Relaxed surfaces of ZrS2 (P-3m1)

Miller indices refer to the conventional cell with roughly a = 3.6 Å, c = 5.8 Å. A slab's termination, or an adsorbate's site, needn't be the most stable one. Unless it was free, the lattice is the bulk crystal's, which may come from another functional.

A (0001) slab with H added as an adsorbate (HS12Zr6, net moment 1 μB), relaxed in r2SCAN with the first 9 atoms held:
19
Lattice="0 6.328 0 -5.4802 3.164 0 0 0 23.7244" pbc="T T F"
S -1.827 1.055 6.102
S -3.653 4.219 6.102
S 0 4.219 6.102
Zr 0 0 7.554
Zr -1.827 3.164 7.554
Zr -3.653 6.328 7.554
S -3.653 2.109 9.007
S 0 2.109 9.007
S -1.827 5.273 9.007
S -3.552 4.06 12.203
S -5.325 7.32 12.204
S -1.777 7.32 12.205
Zr -1.612 3.13 13.63
Zr -3.551 6.103 13.623
Zr -0.011 6.294 13.632
S -3.551 8.34 15.107
S -5.373 5.175 15.157
S -1.728 5.173 15.157
H -3.549 8.323 16.45
